Relaxed point defects in Zn2Sn2Sb3As (C2)

Each is one defect in a periodic cell, named by the atoms that it adds and removes. Nearby atoms may have rearranged, and its site needn't be the most stable one. Unless it was free, the lattice is the bulk crystal's, which may come from another functional.

One As vacancy (As5Sb18Sn12Zn12, charge -3), loosely relaxed in r2SCAN+rVV10:
47
Lattice="4.1589 -9.2611 5.5254 4.1589 9.2611 5.5254 -5.4926 0 11.0453" pbc="T T T"
Sb 1.352 1.567 4.27
Sb 1.407 -4.492 4.568
Zn -0.783 0.067 4.747
Sb 4.151 4.578 5.563
Sb 4.254 -7.635 5.73
Sb 4.109 -1.772 5.662
Zn 2.045 3.062 6.312
Sb 0.108 -1.481 6.705
Zn 2.204 -3.2 7.119
Sn 4.805 0.134 7.651
Sn 4.822 6.292 7.766
Sn 4.484 -5.699 7.988
As 2.784 1.765 8.286
As 2.791 7.942 8.284
Sn 1.095 -5.662 8.569
Sn 0.753 6.298 8.806
Sn 0.761 0.136 8.926
Zn 3.341 -3.206 9.431
Sb -1.433 1.656 9.794
Sb 5.444 -1.489 9.868
Zn -3.466 0.036 10.292
Zn 3.528 3.054 10.265
Sb 1.322 -7.616 10.825
Sb 1.454 -1.77 10.914
Sb 1.419 4.574 11.004
Zn -0.66 -3.186 11.765
Zn 6.351 0.057 11.82
Zn -0.615 3.071 11.871
Sb 4.166 -4.485 11.996
Sb -2.629 -1.501 12.277
Sb 4.231 1.571 12.31
Sb -2.7 4.586 12.376
Sn 2.044 -6.026 13.056
Sn 2.018 0.049 13.073
Sn 2.023 6.348 13.173
As 0.042 -4.433 13.807
As 0.044 1.687 13.814
As 0.036 8.006 13.801
Sn -1.954 6.352 14.443
Sn -1.931 0.045 14.542
Sn -1.956 -6.027 14.561
Sb 2.778 4.594 15.243
Sb 2.701 -1.502 15.338
Zn 0.694 3.075 15.76
Zn 0.729 -3.189 15.86
Zn 3.542 0.048 17.311
Sb 1.505 1.654 17.829

One As vacancy (As5Sb18Sn12Zn12, charge -1), relaxed in r2SCAN+rVV10:
47
Lattice="4.1589 -9.2611 5.5254 4.1589 9.2611 5.5254 -5.4926 0 11.0453" pbc="T T T"
Sb 1.267 1.626 4.187
Zn -0.785 0.076 4.703
Sb 4.106 4.546 5.484
Sb 4.268 -7.629 5.749
Zn 1.993 -2.9 6.043
Zn 2.1 2.972 6.252
Sb -0.003 -1.434 6.747
Sb 0.101 4.613 6.761
Sn 4.794 0.145 7.647
Sn 4.768 6.275 7.634
Sn 4.506 -5.587 7.862
As 2.785 1.748 8.281
As 2.792 7.904 8.286
Sn 1.061 -5.608 8.694
Sn 0.774 0.154 8.916
Sn 0.807 6.28 8.935
Sb 5.589 -1.419 9.828
Sb -1.449 1.609 9.807
Sb 5.464 4.596 9.799
Zn -3.487 0.014 10.303
Zn 3.463 2.963 10.319
Zn 3.568 -2.836 10.568
Sb 1.317 -7.64 10.822
Sb 1.3 -1.656 11.028
Sb 1.461 4.545 11.081
Zn -0.735 -3.234 11.811
Zn 6.37 0.082 11.872
Zn -0.565 3.032 11.853
Sb -2.663 -1.525 12.272
Sb -2.629 4.551 12.302
Sb 4.294 1.612 12.378
Sn 1.989 -6.094 13.092
Sn 2.068 0.099 13.152
Sn 2.001 6.299 13.248
As 0.036 -4.455 13.806
As 0.037 1.667 13.812
As 0.043 7.996 13.807
Sn -1.92 6.301 14.362
Sn -1.91 -6.103 14.517
Sn -2 0.101 14.469
Sb 2.74 -1.526 15.344
Sb 2.711 4.554 15.309
Zn 0.805 -3.229 15.806
Zn 0.643 3.037 15.768
Sb -1.253 -1.68 16.593
Zn 3.571 0.015 17.311
Sb 1.524 1.601 17.8

One As vacancy (As5Sb18Sn12Zn12, charge -2, atomic moments summing to 0.5 μB), loosely relaxed in r2SCAN+rVV10:
47
Lattice="4.1589 -9.2611 5.5254 4.1589 9.2611 5.5254 -5.4926 0 11.0453" pbc="T T T"
Sb 1.329 1.596 4.27
Sb 1.403 -4.49 4.547
Zn -0.766 0.052 4.713
Sb 4.143 4.565 5.54
Sb 4.115 -1.776 5.679
Sb 4.237 -7.61 5.757
Zn 2.048 3.07 6.315
Sb 0.133 -1.501 6.724
Zn 2.207 -3.272 7.083
Sn 4.806 0.146 7.651
Sn 4.822 6.275 7.743
Sn 4.559 -5.636 7.959
As 2.785 1.774 8.286
As 2.79 7.91 8.277
Sn 1.016 -5.637 8.595
Sn 0.751 6.288 8.831
Sn 0.761 0.149 8.923
Zn 3.363 -3.267 9.501
Sb 5.436 -1.498 9.85
Sb -1.44 1.666 9.788
Zn -3.464 0.054 10.303
Zn 3.523 3.068 10.261
Sb 1.346 -7.611 10.809
Sb 1.437 -1.782 10.89
Sb 1.428 4.57 11.026
Zn -0.668 -3.19 11.778
Zn 6.337 0.059 11.842
Zn -0.588 3.042 11.876
Sb 4.17 -4.485 12.027
Sb -2.636 -1.499 12.271
Sb 4.234 1.589 12.304
Sb -2.641 4.609 12.357
Sn 2.034 -6.021 13.053
Sn 2.04 0.025 13.066
Sn 2.014 6.367 13.182
As 0.04 -4.429 13.811
As 0.038 1.635 13.807
As 0.038 8.043 13.803
Sn -1.937 6.369 14.439
Sn -1.968 0.034 14.54
Sn -1.953 -6.022 14.563
Sb 2.71 -1.493 15.344
Sb 2.72 4.605 15.261
Zn 0.665 3.039 15.743
Zn 0.739 -3.178 15.845
Zn 3.543 0.069 17.307
Sb 1.509 1.664 17.832

One Sb vacancy (As6Sb17Sn12Zn12, charge -3), loosely relaxed in r2SCAN+rVV10:
47
Lattice="4.1589 -9.2611 5.5254 4.1589 9.2611 5.5254 -5.4926 0 11.0453" pbc="T T T"
Sb 1.332 1.728 4.195
Sb 1.407 -4.645 4.283
Zn -0.648 0.036 4.654
Sb 4.145 -1.639 5.514
Sb 4.152 4.608 5.521
Zn 2.121 3.078 6.324
Zn 2.07 -3.147 6.35
Sb 0.058 -1.45 6.725
Sn 4.529 -6.356 7.211
Sn 4.758 0.146 7.638
Sn 4.854 6.32 7.698
As 2.847 8.017 8.159
As 2.872 -4.43 8.287
As 2.695 1.735 8.331
Sn 0.819 -5.97 8.891
Sn 0.863 6.367 8.92
Sn 0.596 0.17 8.981
Sb -1.435 -4.543 9.821
Sb 5.516 -1.316 9.933
Sb -1.794 1.57 9.878
Zn 3.499 -3.034 10.212
Zn 3.52 3.036 10.306
Zn -4.199 0.115 10.473
Sb 1.405 -7.759 11.031
Sb 1.41 -1.615 11.043
Sb 1.408 4.521 11.046
Zn 7.293 0.273 11.521
Zn -0.706 3.063 11.807
Zn -0.645 -3.075 11.894
Sb -2.673 -1.39 12.194
Sb 4.655 1.543 12.206
Sb 4.255 -4.54 12.272
Sn 2.227 0.175 13.098
Sn 1.999 -5.982 13.177
Sn 1.971 6.353 13.168
As -0.054 -4.466 13.823
As 0.123 1.743 13.758
As -0.048 7.975 13.863
Sn -1.949 0.162 14.446
Sn -2.074 6.322 14.407
Sn -1.751 -6.373 14.896
Sb 2.747 -1.461 15.346
Zn 0.729 -3.145 15.746
Zn 0.694 3.079 15.772
Zn 3.45 0.045 17.396
Sb 1.387 -4.645 17.809
Sb 1.471 1.721 17.894

One Sb vacancy (As6Sb17Sn12Zn12, charge +1), relaxed in r2SCAN+rVV10:
47
Lattice="4.1589 -9.2611 5.5254 4.1589 9.2611 5.5254 -5.4926 0 11.0453" pbc="T T T"
Sb 1.31 -4.558 4.308
Zn -0.832 -0.082 4.703
Sb 4.22 -7.756 5.628
Zn 2.278 -3.136 6.304
Zn 2.242 3.311 6.588
Sb 0.236 -1.435 6.67
Sn 4.834 0.132 7.583
Sn 4.87 6.327 7.608
Sn 4.87 -6.483 8.177
As 2.875 -4.516 8.248
As 2.843 7.949 8.189
As 2.815 1.717 8.295
Sn 0.79 -5.965 8.899
Sn 0.758 0.171 8.92
Sn 0.797 6.356 8.898
Sb -1.43 -4.474 9.798
Sb 5.466 -1.468 9.802
Sb -1.487 1.609 9.856
Zn 3.429 -3.094 10.129
Zn -3.52 -0.074 10.233
Zn 3.441 3.076 10.257
Sb 1.414 -7.754 11.004
Sb 1.405 -1.6 11.023
Sb 1.393 4.58 11.014
Zn 6.295 0.034 11.769
Zn -0.693 3.17 11.845
Zn -0.622 -3.067 11.854
Sb 4.225 -4.518 12.204
Sb -2.581 -1.341 12.338
Sb 4.246 1.61 12.281
Sn 2.082 6.373 13.085
Sn 2.059 -6.046 13.171
Sn 1.998 0.139 13.175
As 0.031 -4.426 13.773
As 0.003 1.791 13.765
As 0.033 7.905 13.766
Sn -1.997 6.286 14.371
Sn -1.939 -6.038 14.516
Sn -2.217 0.465 14.524
Sb 2.684 -1.502 15.367
Zn 0.778 3.06 15.689
Zn 0.698 -3.207 15.778
Sb -1.345 -1.51 16.443
Sb -1.255 4.571 16.498
Zn 3.522 -0.011 17.357
Sb 1.548 1.662 17.793
Sb 1.266 -4.706 17.881

One Sb vacancy (As6Sb17Sn12Zn12, charge -1), relaxed in r2SCAN+rVV10:
47
Lattice="4.1589 -9.2611 5.5254 4.1589 9.2611 5.5254 -5.4926 0 11.0453" pbc="T T T"
Sb 1.32 -4.575 4.29
Zn -0.872 -0.043 4.692
Zn 2.229 -3.065 6.265
Zn 2.242 3.246 6.513
Sb 0.196 -1.402 6.644
Sn 4.853 0.092 7.559
Sn 4.889 6.343 7.616
Sn 4.756 -6.417 8.212
As 2.831 -4.455 8.184
As 2.83 7.923 8.199
As 2.849 1.696 8.267
Sn 0.756 -5.896 8.863
Sn 0.779 0.173 8.911
Sn 0.804 6.303 8.852
Sb -1.458 -4.434 9.786
Sb 5.5 -1.473 9.799
Sb -1.448 1.6 9.834
Zn 3.419 -3.068 10.103
Zn -3.468 -0.084 10.297
Zn 3.462 3.054 10.258
Sb 1.383 -7.712 10.96
Sb 1.415 -1.612 11.026
Sb 1.389 4.549 11.001
Zn 6.355 0.047 11.767
Zn -0.666 -3.006 11.88
Zn -0.671 3.107 11.898
Sb 4.225 -4.583 12.144
Sb 4.256 1.585 12.297
Sb -2.584 -1.283 12.475
Sn 2.071 6.388 13.047
Sn 2.036 -6.044 13.158
Sn 2.009 0.128 13.192
As 0.036 -4.426 13.782
As 0.004 1.713 13.804
As 0.047 7.933 13.781
Sn -1.974 6.285 14.351
Sn -1.927 -6.057 14.505
Sn -2.306 0.571 14.735
Sb 2.716 -1.57 15.352
Zn 0.76 3.084 15.667
Zn 0.697 -3.234 15.846
Sb -1.289 -1.562 16.425
Sb -1.266 4.59 16.508
Sb -1.228 -7.733 16.676
Zn 3.531 -0.028 17.323
Sb 1.548 1.657 17.769
Sb 1.307 -4.78 17.909

One Sb vacancy (As6Sb17Sn12Zn12, charge -2, atomic moments summing to 0.6 μB), loosely relaxed in r2SCAN+rVV10:
47
Lattice="4.1589 -9.2611 5.5254 4.1589 9.2611 5.5254 -5.4926 0 11.0453" pbc="T T T"
Sb 1.342 1.719 4.248
Sb 1.435 -4.677 4.296
Zn -0.646 0.037 4.677
Sb 4.148 -1.63 5.517
Sb 4.153 4.588 5.519
Zn 2.089 -3.15 6.34
Zn 2.128 3.081 6.359
Sb 0.064 -1.465 6.724
Sn 4.538 -6.41 7.286
Sn 4.766 0.16 7.642
Sn 4.874 6.293 7.691
As 2.89 8.012 8.177
As 2.881 -4.437 8.28
As 2.706 1.738 8.352
Sn 0.821 -5.964 8.908
Sn 0.861 6.392 8.903
Sn 0.617 0.159 8.968
Sb -1.446 -4.538 9.817
Sb -1.759 1.575 9.857
Sb 5.554 -1.284 9.953
Zn 3.51 -3.044 10.229
Zn 3.521 3.049 10.315
Zn -4.181 0.173 10.406
Sb 1.403 -7.76 11.036
Sb 1.406 -1.621 11.042
Sb 1.412 4.561 11.037
Zn 7.249 0.316 11.581
Zn -0.696 3.069 11.791
Zn -0.674 -3.073 11.877
Sb -2.717 -1.342 12.181
Sb 4.616 1.553 12.23
Sb 4.263 -4.535 12.278
Sn 2.209 0.164 13.107
Sn 1.994 -5.97 13.167
Sn 1.972 6.37 13.177
As 0.118 1.743 13.733
As -0.071 -4.467 13.826
As -0.081 7.967 13.849
Sn -2.091 6.296 14.411
Sn -1.949 0.177 14.45
Sn -1.752 -6.427 14.823
Sb 2.74 -1.475 15.346
Zn 0.688 3.078 15.735
Zn 0.712 -3.154 15.755
Zn 3.447 0.036 17.379
Sb 1.37 -4.68 17.795
Sb 1.466 1.712 17.843

One Zn vacancy (As6Sb18Sn12Zn11, charge -2), relaxed in r2SCAN+rVV10:
47
Lattice="4.1589 -9.2611 5.5254 4.1589 9.2611 5.5254 -5.4926 0 11.0453" pbc="T T T"
Sb 1.299 -4.526 4.291
Sb 1.005 1.369 4.364
Sb 4.122 -1.588 5.525
Sb 4.105 4.546 5.521
Sb 4.163 -7.772 5.558
Zn 2.046 2.96 6.219
Zn 1.995 -2.991 6.346
Sb 0.026 -1.23 6.533
Sn 4.842 0.169 7.631
Sn 4.714 6.365 7.63
Sn 4.766 -6.047 7.747
As 2.739 -4.388 8.259
As 2.806 1.755 8.267
As 2.821 8.001 8.478
Sn 0.805 0.11 8.883
Sn 0.81 6.346 8.868
Sn 0.798 -6.045 8.999
Sb -1.432 -4.545 9.798
Sb 5.487 -1.459 9.846
Sb -1.397 1.616 9.82
Zn 3.451 -3.099 10.235
Zn 3.446 3.091 10.25
Zn -3.437 0.001 10.256
Sb 1.707 -7.863 10.984
Sb 1.408 4.596 11.035
Sb 1.417 -1.605 11.059
Zn -0.633 -3.097 11.846
Zn -0.618 3.101 11.851
Zn 6.312 -0.067 11.954
Sb 4.25 -4.59 12.255
Sb -2.652 -1.474 12.293
Sb 4.287 1.625 12.28
Sn 2.014 -6.047 13.139
Sn 2.145 6.39 13.122
Sn 2.052 0.17 13.176
As 0.042 -4.412 13.828
As 0.03 1.759 13.818
As 0.073 7.931 13.796
Sn -1.949 6.338 14.443
Sn -1.968 -6.006 14.479
Sn -2.053 0.236 14.485
Sb 2.74 -1.477 15.36
Zn 0.682 -3.067 15.798
Zn 0.696 3.11 15.781
Zn 3.692 0.048 17.318
Sb 1.475 -4.576 17.812
Sb 1.602 1.631 17.775

One Sn vacancy (As6Sb18Sn11Zn12, charge -4), relaxed in r2SCAN+rVV10:
47
Lattice="4.1589 -9.2611 5.5254 4.1589 9.2611 5.5254 -5.4926 0 11.0453" pbc="T T T"
Sb 1.24 1.834 3.884
Sb 1.351 -4.569 4.31
Zn -0.571 0.128 4.685
Sb 4.066 4.611 5.466
Sb 4.384 -7.465 5.886
Zn 2.034 2.945 6.145
Zn 2.167 -3.158 6.475
Sb 0.151 -1.44 6.695
Sn 4.808 6.305 7.624
Sn 4.804 0.137 7.659
As 3.013 -4.629 8.231
As 2.782 1.775 8.237
As 2.822 7.947 8.287
Sn 0.841 -5.888 8.907
Sn 0.783 0.17 8.924
Sn 0.798 6.327 8.898
Sb -1.475 -4.547 9.81
Sb -1.441 1.623 9.84
Sb 5.554 -1.452 9.858
Zn 3.441 -3.103 10.095
Zn -3.576 0.078 10.343
Zn 3.444 3.088 10.258
Sb 1.407 -7.765 10.995
Sb 1.439 -1.605 11.045
Sb 1.357 4.567 11.063
Zn -0.625 -3.099 11.845
Zn 6.498 0.11 11.803
Zn -0.815 3.214 11.888
Sb 4.257 -4.561 12.215
Sb -2.616 -1.45 12.311
Sb 4.305 1.616 12.293
Sn 2.034 -6.025 13.147
Sn 2.058 6.393 13.147
Sn 2.043 0.171 13.186
As 0.014 -4.445 13.817
As -0.01 1.746 13.787
As 0.057 7.986 13.857
Sn -1.98 6.286 14.239
Sn -1.913 -6.144 14.559
Sn -2.05 0.18 14.568
Sb 2.699 -1.53 15.37
Zn 0.625 3.112 15.75
Zn 0.785 -3.296 15.902
Sb -1.281 -1.661 16.592
Zn 3.54 -0.001 17.373
Sb 1.503 1.641 17.776
Sb 1.067 -4.858 17.982

One interstitial As atom (As7Sb18Sn12Zn12, charge +1), loosely relaxed in r2SCAN+rVV10:
49
Lattice="4.1589 -9.2611 5.5254 4.1589 9.2611 5.5254 -5.4926 0 11.0453" pbc="T T T"
Sb 1.328 -4.506 4.337
Sb 1.298 1.659 4.265
Zn -0.707 0.038 4.711
Sb 4.098 -1.579 5.511
Sb 4.02 -7.836 5.567
Sb 4.123 4.53 5.612
Zn 2.083 3.03 6.344
Zn 2.079 -3.042 6.383
Sb 0.112 -1.372 6.775
Sn 4.81 0.118 7.648
Sn 4.551 -5.986 7.662
Sn 4.799 6.361 7.667
As 2.822 1.751 8.293
As 2.772 7.905 8.329
As 2.616 -4.377 8.365
Sn 0.681 -6.06 8.884
Sn 0.818 0.206 9.01
Sn 0.803 6.27 8.967
Sb -1.729 1.438 9.379
Sb -1.453 -4.538 9.831
Sb 5.493 -1.59 9.767
Zn -3.708 -0.15 10.236
Zn 3.551 3.061 10.208
Zn 3.405 -3.057 10.271
Sb 1.374 -7.787 10.989
Sb 1.401 -1.573 11.123
Sb 1.581 4.576 11.081
Zn -0.656 -3.059 11.815
Zn 6.229 -0.155 11.847
As -2.251 2.239 11.773
Sb 4.293 1.56 12.205
Zn -0.068 3.046 12.243
Sb 4.281 -4.538 12.259
Sb -2.65 -1.442 12.251
Sn 1.951 -5.871 12.98
Sn 2.16 0.116 13.239
Sn 2.095 6.37 13.192
As -0.061 -4.398 13.768
As -0.04 7.794 13.773
As 0.288 1.675 14.166
Sn -1.941 0.233 14.417
Sn -1.959 6.121 14.392
Sn -1.996 -6.035 14.533
Sb 2.786 -1.515 15.399
Zn 0.627 -2.939 15.58
Zn 0.751 3.167 16.035
Zn 3.544 -0.019 17.409
Sb 1.221 -4.537 17.605
Sb 1.555 1.595 17.899

One interstitial As atom (As7Sb18Sn12Zn12, charge +3), loosely relaxed in r2SCAN+rVV10:
49
Lattice="4.1589 -9.2611 5.5254 4.1589 9.2611 5.5254 -5.4926 0 11.0453" pbc="T T T"
Sb 1.316 -4.554 4.33
Sb 1.275 1.63 4.267
Zn -0.736 0.052 4.75
Sb 4.114 4.571 5.543
Sb 4.013 -7.625 5.626
Sb 4.194 -1.633 5.629
Zn 2.114 -3.064 6.327
Zn 2.106 3.024 6.305
Sb 0.099 -1.446 6.701
Sn 4.796 0.188 7.686
Sn 4.718 6.326 7.665
Sn 4.656 -5.811 7.77
As 2.768 1.776 8.286
As 2.662 -4.262 8.384
As 2.769 7.943 8.359
Sn 0.733 -5.962 8.939
Sn 0.862 0.06 8.922
Sn 0.777 6.319 8.924
Sb -1.319 1.775 9.712
Sb -1.5 -4.53 9.818
Sb 5.494 -1.459 9.841
Zn -3.305 -0.261 9.892
Zn 3.453 3.079 10.226
Zn 3.492 -3.052 10.328
Sb 1.388 -7.729 11.025
Sb 1.43 4.56 11.022
Sb 1.511 -1.522 11.126
Zn -0.491 -3.053 11.697
As -2.998 1.238 11.833
Zn 6.25 -0.096 11.913
Zn -0.594 3.161 11.919
Sb 4.29 -4.583 12.273
Sb -2.624 -1.497 12.331
Sb 4.333 1.678 12.25
Sn 1.936 -5.875 13.059
Sn 2.102 6.288 13.103
Sn 2.109 0.25 13.216
As 0.005 7.813 13.598
As -0.026 -4.275 13.777
As 0.063 1.793 13.838
Sn -1.951 -5.958 14.37
Sn -1.993 6.301 14.459
Sn -1.889 0.16 14.591
Sb 2.73 -1.473 15.331
Zn 0.713 -3.049 15.758
Zn 0.661 3.123 15.812
Zn 3.524 0.044 17.284
Sb 1.463 -4.542 17.776
Sb 1.512 1.625 17.765

One interstitial As atom (As7Sb18Sn12Zn12, charge -1), relaxed in r2SCAN+rVV10:
49
Lattice="4.1589 -9.2611 5.5254 4.1589 9.2611 5.5254 -5.4926 0 11.0453" pbc="T T T"
Sb 1.452 -4.638 4.16
Sb 1.241 1.569 4.366
Zn -0.817 -0.038 4.687
Sb 4.109 -1.686 5.539
Sb 4.124 4.638 5.517
Sb 4.14 -7.563 5.55
Zn 2.034 -3.153 6.251
Zn 2.144 3.096 6.306
Sb -0.308 -1.919 6.456
Sn 4.757 0.135 7.592
Sn 4.819 6.411 7.606
Sn 4.561 -5.947 7.816
As 2.888 8.191 8.025
As 2.73 1.673 8.205
As 2.57 -4.332 8.316
Sn 0.947 6.506 8.521
Sn 0.674 0 8.658
Sn 0.644 -5.975 8.969
Sb 5.337 -1.414 9.835
Sb -1.283 1.686 9.885
Sb -1.518 -4.573 10.036
Zn 3.605 2.86 10.097
Zn 3.282 -3.002 10.24
Sb 2.376 5.113 10.442
Zn -3.412 0.286 10.47
Sb 1.356 -1.456 11.027
Sb 1.403 -7.721 11.088
Zn 6.235 0.221 11.647
As 0.212 5.257 11.817
Zn -0.543 -3.003 11.881
Sb 4.255 -4.556 12.09
Zn -0.677 3.024 12.067
Sb -2.594 -1.413 12.278
Sb 4.136 1.626 12.329
Sn 2.137 -5.977 13.222
Sn 2.047 0.012 13.354
Sn 1.696 6.427 13.591
As 0.18 -4.333 13.802
As 0.038 1.664 13.93
As -0.119 8.231 14.105
Sn -1.788 -5.969 14.324
Sn -2.01 0.137 14.52
Sn -2.062 6.444 14.496
Sb 2.924 -1.716 15.535
Zn 0.615 3.063 15.846
Zn 0.702 -3.151 15.874
Zn 3.591 -0.014 17.436
Sb 1.516 1.561 17.778
Sb 1.324 -4.627 17.954

One interstitial As atom (As7Sb18Sn12Zn12, charge -3), loosely relaxed in r2SCAN+rVV10:
49
Lattice="4.1589 -9.2611 5.5254 4.1589 9.2611 5.5254 -5.4926 0 11.0453" pbc="T T T"
Zn -0.846 0.511 4.113
Sb 1.394 -4.433 4.2
Sb 3.723 4.199 5.037
Sb 1.47 0.945 5.179
Zn 2.102 -2.944 6.286
Sb 0.102 -1.244 6.611
Zn 2.015 2.997 6.666
Sn 4.729 6.122 7.305
Sn 4.797 0.086 7.595
Sn 3.941 -6.655 8.04
As 2.868 7.909 8.125
As 2.595 -4.363 8.249
As 2.935 1.74 8.531
Sn 0.88 0.119 8.958
Sn 0.893 6.39 8.979
Sn 0.531 -5.838 9.089
Sb 5.468 -1.551 9.756
Sb -1.293 1.652 9.888
Zn 3.471 -3.191 10.192
Zn -3.355 0.069 10.303
Zn 3.74 3.096 10.402
Sb 1.351 -7.743 11.018
Sb 1.487 -1.685 11.049
Sb 1.757 4.705 11.091
Zn 6.38 -0.035 11.678
Zn -0.245 3.226 11.744
Zn -0.641 -2.986 11.898
Sb -2.323 4.753 12.097
Sb 4.271 -4.526 12.334
Sb -2.696 -1.42 12.344
Sb 4.43 1.636 12.421
Sn 2.207 0.09 13.133
Sn 2.091 -6.068 13.186
Sn 2.178 6.465 13.332
As 0.226 1.698 13.634
As 0.086 -4.444 13.745
As 0.114 8.056 13.849
As -3.103 2.981 13.869
Sn -1.885 6.425 14.274
Sn -1.96 -5.983 14.384
Sn -1.977 0.365 14.397
Sb 2.758 -1.515 15.387
Sb 2.402 4.759 15.562
Zn 0.695 -3.163 15.72
Zn 0.518 2.943 15.697
Sb -1.28 -7.713 16.457
Sb -1.255 -1.647 16.476
Zn 3.522 0.021 17.392
Sb 1.468 1.614 17.749

One interstitial As atom (As7Sb18Sn12Zn12, charge +2, atomic moments summing to 0.6 μB), loosely relaxed in r2SCAN+rVV10:
49
Lattice="4.1589 -9.2611 5.5254 4.1589 9.2611 5.5254 -5.4926 0 11.0453" pbc="T T T"
Sb 1.29 1.637 4.248
Sb 1.347 -4.57 4.326
Zn -0.716 0.055 4.716
Sb 4.118 4.574 5.523
Sb 3.885 -7.613 5.684
Sb 4.231 -1.658 5.669
Zn 2.112 -3.058 6.323
Zn 2.117 3.04 6.289
Sb 0.112 -1.433 6.682
Sn 4.871 0.215 7.666
Sn 4.71 6.293 7.674
Sn 4.617 -5.772 7.782
As 2.856 1.799 8.249
As 2.625 -4.223 8.403
As 2.765 7.916 8.359
Sn 0.889 0.169 8.845
Sn 0.728 -5.969 8.945
Sn 0.78 6.288 8.936
Sb -1.32 1.715 9.684
Sb -1.501 -4.516 9.798
Sb 5.51 -1.444 9.816
Zn -3.159 -0.161 9.861
Zn 3.457 3.096 10.232
Zn 3.472 -2.983 10.325
Sb 1.416 -7.729 11.025
Sb 1.384 4.508 11.038
Sb 1.481 -1.457 11.066
Zn -0.483 -3.034 11.677
Zn 6.169 -0.123 11.941
Zn -0.676 3.039 11.891
As -3.321 1.098 12.035
Sb 4.312 -4.539 12.228
Sb 4.278 1.662 12.267
Sb -2.67 -1.503 12.356
Sn 2.025 -5.892 13.065
Sn 2.101 6.298 13.072
Sn 2.07 0.235 13.224
As 0.035 7.836 13.654
As 0.037 -4.277 13.752
As 0.031 1.767 13.858
Sn -1.897 -5.952 14.375
Sn -1.975 6.307 14.433
Sn -1.882 0.111 14.637
Sb 2.754 -1.468 15.34
Zn 0.747 -3.057 15.75
Zn 0.664 3.128 15.8
Zn 3.563 0.029 17.314
Sb 1.575 1.651 17.75
Sb 1.465 -4.566 17.773

One interstitial As atom (As7Sb18Sn12Zn12, charge -2, atomic moments summing to 0.5 μB), relaxed in r2SCAN+rVV10:
49
Lattice="4.1589 -9.2611 5.5254 4.1589 9.2611 5.5254 -5.4926 0 11.0453" pbc="T T T"
Sb 1.408 -4.628 4.138
Sb 1.226 1.551 4.362
Zn -0.818 -0.06 4.672
Sb 4.062 4.674 5.422
Sb 4.104 -7.681 5.528
Sb 4.123 -1.662 5.524
Zn 2.053 -3.145 6.215
Zn 2.145 3.095 6.298
Sb -0.297 -1.924 6.441
Sn 4.806 6.388 7.537
Sn 4.79 0.13 7.602
Sn 4.414 -6.06 7.786
As 2.862 8.129 8.035
As 2.763 1.678 8.199
As 2.539 -4.323 8.3
Sn 0.945 6.435 8.606
Sn 0.714 0.003 8.661
Sn 0.6 -5.962 8.913
Sb 5.419 -1.54 9.738
Sb -1.123 1.807 9.907
Sb -1.556 -4.543 9.987
Zn 3.594 2.84 10.132
Zn 3.305 -3.009 10.224
Zn -3.24 0.45 10.531
Sb 2.319 5.063 10.59
Sb 1.414 -7.692 11.031
Sb 1.382 -1.466 11.041
Zn 6.207 0.072 11.599
Zn -0.538 -3.027 11.849
As 0.146 5.406 12.019
Sb 4.253 -4.553 12.102
Zn -0.716 3.134 12.136
Sb -2.58 -1.403 12.264
Sb 4.147 1.537 12.32
Sn 2.129 -5.984 13.211
Sn 2.056 -0.052 13.434
Sn 1.729 6.657 13.675
As 0.147 -4.36 13.783
As 0.059 1.684 13.915
Sn -1.918 6.424 14.231
As -0.057 8.484 14.187
Sn -1.82 -5.995 14.353
Sn -1.999 0.16 14.5
Sb 2.957 -1.821 15.712
Zn 0.563 3.105 15.847
Zn 0.666 -3.214 15.875
Zn 3.631 0.054 17.461
Sb 1.517 1.593 17.75
Sb 1.135 -4.798 17.892

One interstitial Sb atom (As6Sb19Sn12Zn12, charge +1), loosely relaxed in r2SCAN+rVV10:
49
Lattice="4.1589 -9.2611 5.5254 4.1589 9.2611 5.5254 -5.4926 0 11.0453" pbc="T T T"
Sb 1.408 -4.478 4.044
Sb 1.372 1.612 4.371
Zn -0.694 0.076 4.729
Sb 4.129 4.603 5.558
Zn 2.096 -2.747 6.091
Zn 2.151 3.086 6.379
As 1.063 -5.207 6.557
Sb 0.062 -1.349 6.781
Sb 0.156 4.714 6.789
Sn 4.745 6.525 7.503
Sn 4.983 -6.048 7.675
Sn 4.838 0.147 7.657
As 2.825 1.72 8.294
As 2.76 7.995 8.342
Sb 2.892 -4.312 8.363
Sn 0.799 0.184 9.001
Sn 0.795 6.345 8.974
Sn 0.666 -6.076 9.205
Sb 5.558 -1.43 9.847
Sb -1.517 -4.524 9.938
Sb -1.395 1.652 9.906
Zn -3.422 0.035 10.23
Zn 3.482 3.062 10.204
Zn 3.507 -2.875 10.514
Sb 1.493 4.551 11.033
Sb 1.437 -7.856 11.204
Sb 1.375 -1.54 11.161
Zn -0.624 -3.085 11.912
Zn 6.368 0.008 11.863
Zn -0.512 3.121 11.879
Sb -2.576 -1.398 12.267
Sb -2.52 4.697 12.266
Sb 4.28 1.497 12.358
Sn 2.114 -6.014 13.222
Sn 2.12 6.273 13.179
Sn 1.968 0.186 13.303
As 0.103 -4.429 13.813
As 0.039 1.86 13.886
As 0.122 7.89 13.856
Sn -1.915 6.333 14.448
Sn -1.853 -6.05 14.456
Sn -1.911 0.207 14.466
Sb 2.731 -1.494 15.424
Zn 0.756 -3.167 15.789
Zn 0.666 3.112 15.892
Sb -1.196 -1.569 16.529
Sb -1.271 -7.764 16.616
Zn 3.544 -0.072 17.46
Sb 1.564 1.592 17.818
